Relaxed surfaces of AlFe3 (Pm-3m)

Miller indices refer to the conventional cell with roughly a = 3.7 Å. A slab's termination, or an adsorbate's site, needn't be the most stable one. Unless it was free, the lattice is the bulk crystal's, which may come from another functional.

A (221) slab (18 Al and 54 Fe atoms, net moment 137 μB), relaxed in r2SCAN:
72
Lattice="5.1519 0 0 0 15.4558 0 0 0 25.0689" pbc="T T F"
Al 2.576 14.685 7.121
Fe 0 14.684 7.241
Fe 1.289 4.594 7.695
Fe 3.863 4.594 7.695
Fe 1.303 12.612 7.864
Fe 3.849 12.612 7.864
Al 2.576 2.413 7.991
Al 0 10.362 8.071
Fe 0 2.492 8.259
Fe 2.576 10.453 8.398
Fe 1.255 8.169 8.841
Fe 3.897 8.169 8.841
Fe 1.303 0.449 8.931
Fe 3.849 0.449 8.931
Al 2.576 6.022 9.323
Fe 0 5.984 9.369
Al 0 13.837 9.668
Fe 2.576 13.83 9.662
Fe 1.302 3.795 9.988
Fe 3.85 3.795 9.988
Fe 1.279 11.649 10.162
Fe 3.873 11.649 10.162
Fe 0 9.471 10.613
Al 0 1.706 10.745
Fe 2.576 1.712 10.719
Al 2.576 9.45 10.689
Fe 1.287 7.263 11.192
Fe 3.865 7.263 11.192
Fe 1.291 15.081 11.477
Fe 3.861 15.081 11.477
Al 0 5.09 11.801
Fe 2.576 5.094 11.796
Fe 0 12.925 12.024
Al 2.576 12.902 12.044
Fe 1.288 3.005 12.534
Fe 3.864 3.005 12.534
Fe 1.288 10.733 12.534
Fe 3.864 10.733 12.534
Fe 2.576 8.542 13.045
Al 0 8.565 13.025
Fe 0 0.916 13.273
Al 2.576 0.921 13.268
Fe 1.285 6.385 13.592
Fe 3.867 6.385 13.592
Fe 1.289 14.203 13.877
Fe 3.863 14.203 13.877
Fe 0 4.298 14.35
Al 2.576 4.305 14.324
Al 0 12.017 14.38
Fe 2.576 11.996 14.456
Fe 1.297 9.818 14.907
Fe 3.855 9.818 14.907
Fe 1.274 2.216 15.081
Fe 3.878 2.216 15.081
Fe 0 7.637 15.407
Al 2.576 7.629 15.401
Fe 2.576 0.026 15.7
Al 0 15.444 15.746
Fe 1.273 5.562 16.138
Fe 3.879 5.562 16.138
Fe 1.321 13.298 16.228
Fe 3.831 13.298 16.228
Fe 0 11.014 16.671
Fe 2.576 3.519 16.81
Al 2.576 11.104 16.998
Al 0 3.597 17.078
Fe 1.273 8.855 17.205
Fe 3.879 8.855 17.205
Fe 1.287 1.416 17.374
Fe 3.865 1.416 17.374
Fe 2.576 6.782 17.828
Al 0 6.781 17.948
